Relaxed structures from a DFT study of the bcc Mo(110) / Si-terminated fluorite CoSi2(111) junction

They can include metastable forms and reference structures, such as a clean host or a free molecule. Learned potentials proposed many of the starting structures, and made any amorphous part.

The stack (Co32Mo75Si64), relaxed in r2SCAN under constraints:
171
Lattice="10.1375 0 0 1.5512 10.0176 0 0 0 35" pbc="T T F"
Mo 3.769 0.334 6.5
Mo 1.169 1.002 6.5
Mo 8.706 1.67 6.5
Mo 6.107 2.337 6.5
Mo 3.507 3.005 6.5
Mo 0.907 3.673 6.5
Mo 8.444 4.341 6.5
Mo 5.844 5.009 6.5
Mo 3.244 5.677 6.5
Mo 10.782 6.344 6.5
Mo 8.182 7.012 6.5
Mo 5.582 7.68 6.5
Mo 2.982 8.348 6.5
Mo 10.52 9.016 6.5
Mo 7.92 9.684 6.5
Mo 0 0 8.762
Mo 7.538 0.668 8.762
Mo 4.938 1.336 8.762
Mo 2.338 2.004 8.762
Mo 9.875 2.671 8.762
Mo 7.275 3.339 8.762
Mo 4.675 4.007 8.762
Mo 2.076 4.675 8.762
Mo 9.613 5.343 8.762
Mo 7.013 6.011 8.762
Mo 4.413 6.678 8.762
Mo 1.813 7.346 8.762
Mo 9.351 8.014 8.762
Mo 6.751 8.682 8.762
Mo 4.151 9.35 8.762
Mo 3.764 0.349 11.04
Mo 1.176 1.001 11.027
Mo 8.703 1.683 11.017
Mo 6.093 2.345 11.042
Mo 0.921 3.661 11.037
Mo 8.443 4.334 11.015
Mo 5.843 5.001 11.028
Mo 3.255 5.661 11.037
Mo 10.795 6.329 11.014
Mo 8.177 7.012 10.997
Mo 5.57 7.687 11.018
Mo 2.989 8.348 11.014
Mo 10.521 9.021 10.996
Mo 7.905 9.702 11.015
Mo 3.513 2.997 11.05
Mo 10.128 -0.001 13.216
Mo 9.634 5.333 13.239
Mo 7.014 6.02 13.218
Mo 1.819 7.323 13.239
Mo 9.345 8.02 13.158
Mo 7.523 0.702 13.254
Mo 9.892 2.682 13.269
Mo 7.283 3.339 13.319
Mo 2.094 4.657 13.303
Mo 4.403 6.668 13.269
Mo 6.723 8.703 13.254
Mo 4.148 9.341 13.317
Mo 4.931 1.34 13.408
Mo 2.346 1.982 13.362
Mo 4.696 3.994 13.364
Mo 8.69 1.589 15.446
Mo 10.806 6.315 15.43
Mo 8.259 7.092 15.36
Mo 5.661 7.684 15.45
Mo 10.434 8.949 15.36
Mo 1.091 0.938 15.479
Mo 8.423 4.356 15.482
Mo 5.918 5.08 15.479
Mo 2.97 8.37 15.482
Mo 7.898 9.71 15.496
Mo 3.504 3.009 15.577
Mo 0.873 3.64 15.662
Mo 3.281 5.703 15.664
Mo 3.749 0.313 15.922
Mo 6.139 2.363 15.955
Si 2.089 1.891 17.561
Si 8.694 2.95 17.59
Si 4.816 4.234 17.56
Si 1.414 5.441 17.634
Si 7.791 6.506 17.595
Si 4.31 7.883 17.593
Si 11.069 9.319 17.6
Si 5.678 0.464 17.73
Co 7.873 0.842 17.994
Co 10.032 7.211 17.997
Co 6.522 8.37 17.992
Co 4.257 2.123 18.127
Co 7.081 4.491 18.074
Co 3.032 9.709 18.083
Co 0.636 3.427 18.35
Co 3.521 5.901 18.354
Si 8.673 8.798 18.935
Si 3.536 0.033 18.962
Si 10.076 1.313 18.967
Si 6.432 2.515 18.961
Si 2.818 3.801 19.048
Si 9.316 5.08 18.952
Si 5.718 6.266 18.967
Si 2.11 7.593 18.954
Si 7.88 0.857 20.427
Si 10.093 7.141 20.429
Si 6.506 8.367 20.426
Si 4.26 2.121 20.489
Si 7.17 4.6 20.46
Si 2.915 9.642 20.464
Si 0.657 3.373 20.6
Si 3.574 5.873 20.602
Co 3.539 0.023 21.21
Co 10.038 1.266 21.22
Co 6.447 2.516 21.209
Co 9.334 5.072 21.206
Co 5.776 6.301 21.219
Co 2.12 7.578 21.206
Co 8.668 8.808 21.193
Co 2.84 3.781 21.281
Si 5.698 0.451 21.947
Si 2.084 1.68 21.959
Si 8.61 2.967 21.951
Si 5.036 4.209 21.959
Si 1.379 5.487 21.961
Si 7.93 6.745 21.951
Si 4.315 7.974 21.951
Si 10.823 9.225 21.952
Si 3.51 0.036 23.527
Si 10.04 1.289 23.527
Si 6.432 2.541 23.527
Si 2.825 3.793 23.527
Si 9.354 5.045 23.527
Si 5.747 6.297 23.527
Si 2.139 7.55 23.527
Si 8.669 8.802 23.527
Co 5.682 0.459 24.256
Co 2.075 1.711 24.256
Co 8.604 2.963 24.256
Co 4.997 4.216 24.256
Co 1.389 5.468 24.256
Co 7.919 6.72 24.256
Co 4.311 7.972 24.256
Co 10.841 9.224 24.256
Si 7.854 0.882 24.985
Si 4.247 2.134 24.985
Si 0.639 3.386 24.985
Si 7.169 4.638 24.985
Si 3.561 5.89 24.985
Si 10.091 7.143 24.985
Si 6.483 8.395 24.985
Si 2.876 9.647 24.985
Si 5.68 0.462 26.556
Si 2.072 1.714 26.556
Si 8.602 2.966 26.556
Si 4.994 4.218 26.556
Si 1.387 5.471 26.556
Si 7.916 6.723 26.556
Si 4.309 7.975 26.556
Si 10.839 9.227 26.556
Co 7.852 0.884 27.285
Co 4.244 2.137 27.285
Co 0.637 3.389 27.285
Co 7.166 4.641 27.285
Co 3.559 5.893 27.285
Co 10.089 7.145 27.285
Co 6.481 8.398 27.285
Co 2.873 9.65 27.285
Si 3.494 0.055 28.014
Si 10.024 1.307 28.014
Si 6.416 2.559 28.014
Si 2.809 3.811 28.014
Si 9.339 5.064 28.014
Si 5.731 6.316 28.014
Si 2.123 7.568 28.014
Si 8.653 8.82 28.014

The stack (Co32Mo75Si64), relaxed in r2SCAN under constraints:
171
Lattice="10.1375 0 0 1.5512 10.0176 0 0 0 35" pbc="T T F"
Mo 3.769 0.334 6.5
Mo 1.169 1.002 6.5
Mo 8.706 1.67 6.5
Mo 6.107 2.337 6.5
Mo 3.507 3.005 6.5
Mo 0.907 3.673 6.5
Mo 8.444 4.341 6.5
Mo 5.844 5.009 6.5
Mo 3.244 5.677 6.5
Mo 10.782 6.344 6.5
Mo 8.182 7.012 6.5
Mo 5.582 7.68 6.5
Mo 2.982 8.348 6.5
Mo 10.52 9.016 6.5
Mo 7.92 9.684 6.5
Mo 0 0 8.762
Mo 7.538 0.668 8.762
Mo 4.938 1.336 8.762
Mo 2.338 2.004 8.762
Mo 9.875 2.671 8.762
Mo 7.275 3.339 8.762
Mo 4.675 4.007 8.762
Mo 2.076 4.675 8.762
Mo 9.613 5.343 8.762
Mo 7.013 6.011 8.762
Mo 4.413 6.678 8.762
Mo 1.813 7.346 8.762
Mo 9.351 8.014 8.762
Mo 6.751 8.682 8.762
Mo 4.151 9.35 8.762
Mo 3.761 0.333 11.007
Mo 1.17 0.995 11.023
Mo 8.72 1.665 11.003
Mo 6.102 2.343 11.003
Mo 3.494 3.018 11.018
Mo 0.915 3.68 11.03
Mo 8.445 4.348 11.006
Mo 5.834 5.023 11.02
Mo 10.794 6.334 11.042
Mo 8.188 7.01 11.021
Mo 5.574 7.672 11.031
Mo 2.99 8.335 11.043
Mo 10.535 8.998 11.029
Mo 7.922 9.67 11.004
Mo 3.245 5.676 11.053
Mo 7.556 0.644 13.213
Mo 4.935 1.339 13.183
Mo 9.883 2.668 13.25
Mo 7.272 3.341 13.184
Mo 2.324 2.008 13.28
Mo 4.664 4.025 13.31
Mo 9.61 5.34 13.273
Mo 7.012 6.028 13.281
Mo 9.367 8.009 13.27
Mo 6.752 8.671 13.25
Mo 4.154 9.351 13.276
Mo 1.556 10.005 13.27
Mo 2.078 4.674 13.393
Mo 4.411 6.675 13.395
Mo 1.829 7.327 13.367
Mo 3.853 0.41 15.385
Mo 8.726 1.677 15.392
Mo 6.171 2.266 15.413
Mo 8.359 4.27 15.384
Mo 7.911 9.667 15.39
Mo 1.206 1.027 15.544
Mo 3.585 3.059 15.538
Mo 5.779 4.94 15.541
Mo 10.721 6.335 15.536
Mo 8.148 6.979 15.54
Mo 2.999 8.407 15.538
Mo 0.929 3.692 15.616
Mo 5.558 7.662 15.623
Mo 10.5 9.037 15.672
Mo 3.178 5.749 16.227
Si 9.062 5.102 17.529
Si 4.467 9.855 17.528
Si 9.615 1.109 17.612
Si 1.624 7.562 17.556
Si 8.326 8.693 17.61
Si 2.418 3.695 17.713
Si 5.32 6.185 17.715
Si 5.946 2.511 17.768
Co 5.215 0.381 18.029
Co 8.165 2.912 18.024
Co 1.637 1.635 18.149
Co 1.035 5.398 18.116
Co 7.477 6.636 18.143
Co 3.85 7.814 18.117
Co 4.548 4.147 18.175
Co 10.405 9.141 18.399
Si 10.318 3.302 18.94
Si 6.053 8.332 18.939
Si 7.408 0.811 18.952
Si 3.795 2.006 18.98
Si 6.778 4.562 18.979
Si 3.123 5.811 19.016
Si 9.674 7.044 19.011
Si 2.452 9.543 19.013
Si 5.253 0.369 20.448
Si 8.174 2.873 20.448
Si 1.646 1.615 20.5
Si 4.572 4.12 20.504
Si 0.969 5.372 20.487
Si 7.496 6.627 20.497
Si 3.887 7.873 20.487
Si 10.418 9.129 20.629
Co 7.411 0.811 21.22
Co 3.824 2.035 21.232
Co 10.34 3.296 21.202
Co 6.752 4.543 21.232
Co 3.142 5.793 21.248
Co 6.059 8.313 21.202
Co 9.663 7.025 21.255
Co 2.478 9.556 21.257
Si 9.599 1.221 21.964
Si 5.99 2.473 21.961
Si 2.378 3.708 21.958
Si 8.912 4.95 21.965
Si 5.323 6.23 21.958
Si 1.711 7.465 21.976
Si 8.226 8.731 21.964
Si 4.646 9.981 21.965
Si 7.431 0.782 23.538
Si 3.823 2.034 23.538
Si 10.353 3.286 23.538
Si 6.745 4.538 23.538
Si 3.138 5.791 23.538
Si 9.668 7.043 23.538
Si 6.06 8.295 23.538
Si 2.452 9.547 23.538
Co 9.603 1.204 24.267
Co 5.995 2.457 24.267
Co 2.388 3.709 24.267
Co 8.918 4.961 24.267
Co 5.31 6.213 24.267
Co 1.702 7.465 24.267
Co 8.232 8.718 24.267
Co 4.624 9.97 24.267
Si 5.245 0.375 24.995
Si 1.638 1.627 24.995
Si 8.168 2.879 24.995
Si 4.56 4.131 24.995
Si 0.952 5.384 24.995
Si 7.482 6.636 24.995
Si 3.874 7.888 24.995
Si 10.404 9.14 24.995
Si 9.601 1.207 26.567
Si 5.993 2.459 26.567
Si 2.385 3.712 26.567
Si 8.915 4.964 26.567
Si 5.308 6.216 26.567
Si 1.7 7.468 26.567
Si 8.23 8.72 26.567
Si 4.622 9.973 26.567
Co 5.243 0.378 27.296
Co 1.635 1.63 27.296
Co 8.165 2.882 27.296
Co 4.558 4.134 27.296
Co 0.95 5.386 27.296
Co 7.48 6.639 27.296
Co 3.872 7.891 27.296
Co 10.402 9.143 27.296
Si 7.415 0.8 28.025
Si 3.808 2.052 28.025
Si 10.337 3.305 28.025
Si 6.73 4.557 28.025
Si 3.122 5.809 28.025
Si 9.652 7.061 28.025
Si 6.044 8.313 28.025
Si 2.437 9.566 28.025

The stack (Co32Mo74Si64), relaxed in r2SCAN under constraints:
170
Lattice="10.1375 0 0 1.5512 10.0176 0 0 0 35" pbc="T T F"
Mo 3.769 0.334 6.5
Mo 1.169 1.002 6.5
Mo 8.706 1.67 6.5
Mo 6.107 2.337 6.5
Mo 3.507 3.005 6.5
Mo 0.907 3.673 6.5
Mo 8.444 4.341 6.5
Mo 5.844 5.009 6.5
Mo 3.244 5.677 6.5
Mo 10.782 6.344 6.5
Mo 8.182 7.012 6.5
Mo 5.582 7.68 6.5
Mo 2.982 8.348 6.5
Mo 10.52 9.016 6.5
Mo 7.92 9.684 6.5
Mo 0 0 8.762
Mo 7.538 0.668 8.762
Mo 4.938 1.336 8.762
Mo 2.338 2.004 8.762
Mo 9.875 2.671 8.762
Mo 7.275 3.339 8.762
Mo 4.675 4.007 8.762
Mo 2.076 4.675 8.762
Mo 9.613 5.343 8.762
Mo 7.013 6.011 8.762
Mo 4.413 6.678 8.762
Mo 1.813 7.346 8.762
Mo 9.351 8.014 8.762
Mo 6.751 8.682 8.762
Mo 4.151 9.35 8.762
Mo 3.782 0.326 11
Mo 1.161 1.01 10.982
Mo 8.689 1.687 11.015
Mo 6.109 2.342 11.034
Mo 3.506 3.008 11.008
Mo 0.893 3.693 11.015
Mo 5.853 4.997 11.045
Mo 3.248 5.675 11.026
Mo 10.775 6.343 11.036
Mo 8.192 7.001 11.044
Mo 5.593 7.669 11.038
Mo 2.986 8.333 11
Mo 10.517 9.016 11.009
Mo 7.922 9.681 11.026
Mo 8.442 4.342 11.061
Mo 0.014 0.02 13.174
Mo 2.313 1.994 13.175
Mo 4.152 9.349 13.207
Mo 7.524 0.673 13.277
Mo 4.943 1.325 13.268
Mo 9.866 2.683 13.294
Mo 4.661 3.993 13.276
Mo 2.074 4.691 13.279
Mo 4.428 6.667 13.269
Mo 1.823 7.337 13.27
Mo 9.367 8.026 13.277
Mo 6.762 8.667 13.271
Mo 7.27 3.334 13.391
Mo 9.618 5.344 13.39
Mo 7.029 5.992 13.367
Mo 3.728 0.319 15.384
Mo 3.328 2.864 15.413
Mo 3.003 8.387 15.382
Mo 10.686 9.171 15.412
Si 1.202 0.963 15.462
Mo 8.824 1.699 15.51
Mo 0.856 3.562 15.51
Mo 5.771 4.958 15.517
Mo 3.23 5.634 15.518
Mo 8.242 7.076 15.517
Mo 7.963 9.689 15.518
Mo 6.094 2.323 15.611
Mo 10.799 6.356 15.615
Mo 5.568 7.694 15.669
Mo 8.422 4.367 16.023
Si 4.192 3.709 17.488
Si 6.881 6.163 17.509
Si 9.716 8.446 17.488
Si 7.691 2.309 17.644
Si 10.564 4.773 17.644
Si 3.468 7.325 17.552
Si 6.254 9.712 17.554
Co 6.876 0.253 18.049
Co 3.306 1.534 17.952
Co 9.872 2.673 18.001
Co 2.584 5.263 18.047
Co 1.864 8.984 17.951
Co 6.309 4 18.056
Co 9.105 6.397 18.056
Co 5.53 7.738 18.364
Si 4.026 9.491 18.823
Si 9.097 0.612 18.873
Si 5.426 1.901 18.854
Si 1.889 3.125 18.873
Si 8.428 4.357 18.919
Si 4.796 5.645 18.945
Si 1.176 6.948 18.854
Si 7.71 8.143 18.946
Si 3.287 1.464 20.345
Si 1.937 8.994 20.344
Si 6.93 0.214 20.403
Si 9.859 2.689 20.367
Si 6.241 3.967 20.412
Si 2.615 5.205 20.402
Si 9.15 6.459 20.411
Si 5.55 7.718 20.574
Co 9.096 0.629 21.147
Co 5.469 1.883 21.106
Co 1.878 3.13 21.147
Co 1.191 6.905 21.106
Co 4.095 9.416 21.13
Co 8.422 4.369 21.15
Co 4.786 5.609 21.176
Co 7.753 8.152 21.178
Si 1.12 1.062 21.871
Si 7.649 2.294 21.862
Si 4.038 3.53 21.87
Si 10.594 4.817 21.862
Si 6.986 6.047 21.885
Si 3.348 7.324 21.873
Si 9.925 8.576 21.87
Si 6.279 9.836 21.873
Si 9.079 0.633 23.446
Si 5.471 1.885 23.446
Si 1.863 3.137 23.446
Si 8.393 4.39 23.446
Si 4.785 5.642 23.446
Si 1.178 6.894 23.446
Si 7.708 8.146 23.446
Si 4.1 9.398 23.446
Co 1.113 1.056 24.174
Co 7.643 2.308 24.174
Co 4.035 3.56 24.174
Co 10.565 4.812 24.174
Co 6.958 6.064 24.174
Co 3.35 7.317 24.174
Co 9.88 8.569 24.174
Co 6.272 9.821 24.174
Si 6.893 0.226 24.903
Si 3.285 1.478 24.903
Si 9.815 2.73 24.903
Si 6.208 3.983 24.903
Si 2.6 5.235 24.903
Si 9.13 6.487 24.903
Si 5.522 7.739 24.903
Si 1.914 8.991 24.903
Si 1.111 1.058 26.475
Si 7.641 2.311 26.475
Si 4.033 3.563 26.475
Si 10.563 4.815 26.475
Si 6.955 6.067 26.475
Si 3.348 7.319 26.475
Si 9.877 8.572 26.475
Si 6.27 9.824 26.475
Co 6.891 0.229 27.204
Co 3.283 1.481 27.204
Co 9.813 2.733 27.204
Co 6.205 3.985 27.204
Co 2.598 5.238 27.204
Co 9.127 6.49 27.204
Co 5.52 7.742 27.204
Co 1.912 8.994 27.204
Si 9.063 0.651 27.932
Si 5.455 1.904 27.932
Si 1.848 3.156 27.932
Si 8.377 4.408 27.932
Si 4.77 5.66 27.932
Si 1.162 6.912 27.932
Si 7.692 8.165 27.932
Si 4.084 9.417 27.932

The stack (Co32Mo73Si64), relaxed in r2SCAN under constraints:
169
Lattice="10.1375 0 0 1.5512 10.0176 0 0 0 35" pbc="T T F"
Mo 3.769 0.334 6.5
Mo 1.169 1.002 6.5
Mo 8.706 1.67 6.5
Mo 6.107 2.337 6.5
Mo 3.507 3.005 6.5
Mo 0.907 3.673 6.5
Mo 8.444 4.341 6.5
Mo 5.844 5.009 6.5
Mo 3.244 5.677 6.5
Mo 10.782 6.344 6.5
Mo 8.182 7.012 6.5
Mo 5.582 7.68 6.5
Mo 2.982 8.348 6.5
Mo 10.52 9.016 6.5
Mo 7.92 9.684 6.5
Mo 0 0 8.762
Mo 7.538 0.668 8.762
Mo 4.938 1.336 8.762
Mo 2.338 2.004 8.762
Mo 9.875 2.671 8.762
Mo 7.275 3.339 8.762
Mo 4.675 4.007 8.762
Mo 2.076 4.675 8.762
Mo 9.613 5.343 8.762
Mo 7.013 6.011 8.762
Mo 4.413 6.678 8.762
Mo 1.813 7.346 8.762
Mo 9.351 8.014 8.762
Mo 6.751 8.682 8.762
Mo 4.151 9.35 8.762
Mo 3.772 0.325 11.001
Mo 1.154 1.012 10.999
Mo 8.69 1.689 11.03
Mo 3.502 2.99 11.029
Mo 0.895 3.682 11.021
Mo 5.856 4.996 11.048
Mo 3.25 5.664 11.017
Mo 10.788 6.34 11.002
Mo 8.196 7.015 11.031
Mo 5.594 7.673 11.016
Mo 2.982 8.346 10.992
Mo 10.512 9.031 10.999
Mo 7.913 9.698 11.02
Mo 6.106 2.334 11.05
Mo 8.448 4.338 11.051
Mo 2.295 1.963 13.218
Mo 2.073 4.674 13.247
Mo 1.815 7.359 13.217
Mo 9.398 8.05 13.219
Mo 6.75 8.687 13.247
Mo 4.138 9.351 13.213
Mo 10.116 0.023 13.273
Mo 7.554 0.688 13.337
Mo 4.936 1.321 13.302
Mo 9.851 2.658 13.343
Mo 4.668 3.995 13.287
Mo 9.629 5.342 13.304
Mo 7.026 6.015 13.286
Mo 4.392 6.704 13.27
Mo 7.28 3.334 13.417
Mo 3.367 2.893 15.374
Mo 0.858 3.552 15.437
Mo 8.313 7.136 15.373
Mo 2.537 8.864 15.427
Mo 8.042 9.714 15.437
Mo 3.641 0.246 15.466
Mo 5.826 5.03 15.474
Mo 3.253 5.724 15.518
Mo 10.887 6.455 15.464
Mo 5.528 7.673 15.513
Mo 6.119 2.311 15.697
Mo 8.476 4.332 15.716
Mo 9.256 1.026 15.852
Si 1.538 1.303 16.733
Si 10.156 8.692 16.733
Si 3.592 7.632 17.349
Si 7.935 2.566 17.444
Si 4.316 3.97 17.39
Si 7.098 6.359 17.388
Si 5.05 0.101 17.498
Si 10.814 5.037 17.496
Co 7.219 0.49 17.865
Co 3.585 1.788 17.882
Co 10.097 2.953 17.865
Co 6.498 4.241 17.947
Co 9.366 6.736 17.877
Co 2.093 9.375 17.907
Co 2.808 5.593 18.063
Co 5.726 8.096 18.064
Si 2.127 3.411 18.74
Si 1.365 7.298 18.727
Si 7.989 8.434 18.737
Si 4.259 9.78 18.727
Si 9.33 0.938 18.766
Si 5.74 2.179 18.751
Si 8.653 4.673 18.751
Si 5.01 5.978 18.798
Si 7.176 0.504 20.232
Si 3.546 1.77 20.242
Si 10.089 3 20.233
Si 9.393 6.779 20.24
Si 2.156 9.306 20.242
Si 6.473 4.271 20.285
Si 2.85 5.526 20.339
Si 5.788 8.044 20.339
Co 9.321 0.952 21.032
Co 5.727 2.178 20.996
Co 2.117 3.43 21.014
Co 8.659 4.691 20.995
Co 5.044 5.943 21.033
Co 1.416 7.222 21
Co 7.976 8.451 21.012
Co 4.333 9.722 21
Si 4.968 0.109 21.728
Si 1.354 1.364 21.737
Si 7.891 2.623 21.729
Si 4.291 3.85 21.735
Si 10.822 5.126 21.728
Si 7.231 6.369 21.735
Si 3.594 7.636 21.733
Si 10.136 8.89 21.737
Si 9.317 0.942 23.31
Si 5.71 2.195 23.31
Si 2.102 3.447 23.31
Si 8.632 4.699 23.31
Si 5.024 5.951 23.31
Si 1.417 7.203 23.31
Si 7.946 8.456 23.31
Si 4.339 9.708 23.31
Co 4.96 0.113 24.039
Co 1.352 1.365 24.039
Co 7.882 2.617 24.039
Co 4.274 3.869 24.039
Co 10.804 5.122 24.039
Co 7.196 6.374 24.039
Co 3.589 7.626 24.039
Co 10.119 8.878 24.039
Si 7.132 0.535 24.768
Si 3.524 1.788 24.768
Si 10.054 3.04 24.768
Si 6.446 4.292 24.768
Si 2.839 5.544 24.768
Si 9.369 6.796 24.768
Si 5.761 8.049 24.768
Si 2.153 9.301 24.768
Si 4.957 0.116 26.34
Si 1.35 1.368 26.34
Si 7.88 2.62 26.34
Si 4.272 3.872 26.34
Si 10.802 5.124 26.34
Si 7.194 6.377 26.34
Si 3.586 7.629 26.34
Si 10.116 8.881 26.34
Co 7.13 0.538 27.068
Co 3.522 1.79 27.068
Co 10.052 3.043 27.068
Co 6.444 4.295 27.068
Co 2.836 5.547 27.068
Co 9.366 6.799 27.068
Co 5.759 8.051 27.068
Co 2.151 9.304 27.068
Si 9.302 0.961 27.797
Si 5.694 2.213 27.797
Si 2.086 3.465 27.797
Si 8.616 4.717 27.797
Si 5.009 5.97 27.797
Si 1.401 7.222 27.797
Si 7.931 8.474 27.797
Si 4.323 9.726 27.797

The stack (Co33Mo75Si66), relaxed in r2SCAN under constraints:
174
Lattice="10.1375 0 0 1.5512 10.0176 0 0 0 35" pbc="T T F"
Mo 3.769 0.334 6.5
Mo 1.169 1.002 6.5
Mo 8.706 1.67 6.5
Mo 6.107 2.337 6.5
Mo 3.507 3.005 6.5
Mo 0.907 3.673 6.5
Mo 8.444 4.341 6.5
Mo 5.844 5.009 6.5
Mo 3.244 5.677 6.5
Mo 10.782 6.344 6.5
Mo 8.182 7.012 6.5
Mo 5.582 7.68 6.5
Mo 2.982 8.348 6.5
Mo 10.52 9.016 6.5
Mo 7.92 9.684 6.5
Mo 0 0 8.762
Mo 7.538 0.668 8.762
Mo 4.938 1.336 8.762
Mo 2.338 2.004 8.762
Mo 9.875 2.671 8.762
Mo 7.275 3.339 8.762
Mo 4.675 4.007 8.762
Mo 2.076 4.675 8.762
Mo 9.613 5.343 8.762
Mo 7.013 6.011 8.762
Mo 4.413 6.678 8.762
Mo 1.813 7.346 8.762
Mo 9.351 8.014 8.762
Mo 6.751 8.682 8.762
Mo 4.151 9.35 8.762
Mo 3.764 0.337 11.008
Mo 1.16 1.004 11.01
Mo 8.713 1.671 11.021
Mo 6.108 2.346 10.997
Mo 3.494 3.021 11.023
Mo 0.9 3.682 11.039
Mo 8.448 4.348 11.023
Mo 5.838 5.011 11.016
Mo 8.193 6.994 11.045
Mo 5.58 7.668 11.013
Mo 2.972 8.34 11.013
Mo 10.528 9.001 11.036
Mo 7.932 9.668 11.014
Mo 3.225 5.677 11.05
Mo 10.78 6.338 11.06
Mo 7.563 0.665 13.225
Mo 4.947 1.329 13.188
Mo 7.273 3.351 13.239
Mo 4.14 9.34 13.209
Mo 2.335 2.033 13.271
Mo 9.918 2.709 13.274
Mo 4.658 4.014 13.281
Mo 7.001 6.008 13.279
Mo 4.373 6.662 13.263
Mo 9.361 7.997 13.337
Mo 6.751 8.645 13.252
Mo 1.564 10.014 13.274
Mo 2.068 4.69 13.431
Mo 9.625 5.336 13.369
Mo 1.797 7.343 13.353
Mo 3.829 0.346 15.328
Mo 8.828 1.766 15.42
Mo 6.057 2.283 15.41
Mo 5.481 7.615 15.437
Mo 7.951 9.668 15.388
Mo 1.27 1.063 15.477
Mo 8.384 4.337 15.522
Mo 5.713 4.993 15.515
Mo 3.002 8.353 15.51
Mo 3.433 2.987 15.579
Mo 3.119 5.591 15.742
Mo 10.731 6.34 15.657
Mo 8.11 6.953 15.674
Mo 10.583 9.097 15.685
Mo 0.759 3.659 16.378
Si 7.464 1.046 17.273
Co 6.5 8.746 17.341
Si 6.707 3.526 17.371
Si 4.253 9.816 17.351
Si 5.01 1.051 17.518
Si 8.94 8.485 17.499
Si 10.086 1.273 17.656
Si 9.259 5.396 17.681
Si 5.789 6.448 17.722
Si 1.921 7.684 17.693
Si 2.834 3.983 17.852
Co 2.085 1.818 18.246
Co 8.727 3.125 18.185
Co 1.322 5.59 18.324
Co 4.983 4.431 18.433
Co 4.183 7.976 18.438
Co 7.857 6.929 18.623
Co 10.734 9.364 18.601
Co 8.055 9.995 18.974
Si 0.649 3.509 19.182
Si 4.147 2.39 19.276
Si 7.171 4.858 19.329
Si 3.454 6.015 19.263
Si 10.095 7.216 19.345
Si 2.788 9.72 19.304
Si 8.27 1.243 19.44
Si 6.285 8.391 19.468
Si 2.018 1.804 20.693
Si 1.34 5.562 20.75
Si 8.574 3.171 20.794
Si 4.955 4.352 20.776
Si 4.201 8.057 20.806
Si 7.866 6.837 20.908
Si 10.801 9.293 20.891
Si 5.543 0.582 20.958
Co 7.749 0.968 21.517
Co 4.166 2.26 21.499
Co 0.588 3.475 21.462
Co 7.123 4.727 21.548
Co 3.49 5.981 21.532
Co 2.832 9.769 21.535
Co 10.058 7.222 21.575
Co 6.378 8.504 21.619
Si 3.408 0.192 22.305
Si 9.979 1.415 22.293
Si 6.34 2.673 22.302
Si 2.742 3.911 22.276
Si 9.319 5.155 22.305
Si 5.661 6.39 22.3
Si 2.089 7.668 22.303
Si 8.603 8.902 22.326
Si 7.799 0.992 23.858
Si 4.191 2.245 23.858
Si 0.584 3.497 23.858
Si 7.114 4.749 23.858
Si 3.506 6.001 23.858
Si 10.036 7.253 23.858
Si 6.428 8.505 23.858
Si 2.82 9.758 23.858
Co 3.441 0.163 24.587
Co 9.971 1.415 24.587
Co 6.364 2.667 24.587
Co 2.756 3.919 24.587
Co 9.286 5.171 24.587
Co 5.678 6.424 24.587
Co 2.07 7.676 24.587
Co 8.6 8.928 24.587
Si 5.614 0.585 25.316
Si 2.006 1.837 25.316
Si 8.536 3.09 25.316
Si 4.928 4.342 25.316
Si 1.32 5.594 25.316
Si 7.85 6.846 25.316
Si 4.243 8.098 25.316
Si 10.772 9.351 25.316
Si 3.439 0.166 26.887
Si 9.969 1.418 26.887
Si 6.361 2.67 26.887
Si 2.753 3.922 26.887
Si 9.283 5.174 26.887
Si 5.676 6.427 26.887
Si 2.068 7.679 26.887
Si 8.598 8.931 26.887
Co 5.611 0.588 27.616
Co 2.003 1.84 27.616
Co 8.533 3.093 27.616
Co 4.926 4.345 27.616
Co 1.318 5.597 27.616
Co 7.848 6.849 27.616
Co 4.24 8.101 27.616
Co 10.77 9.354 27.616
Si 7.783 1.011 28.345
Si 4.176 2.263 28.345
Si 0.568 3.515 28.345
Si 7.098 4.767 28.345
Si 3.49 6.02 28.345
Si 10.02 7.272 28.345
Si 6.412 8.524 28.345
Si 2.805 9.776 28.345
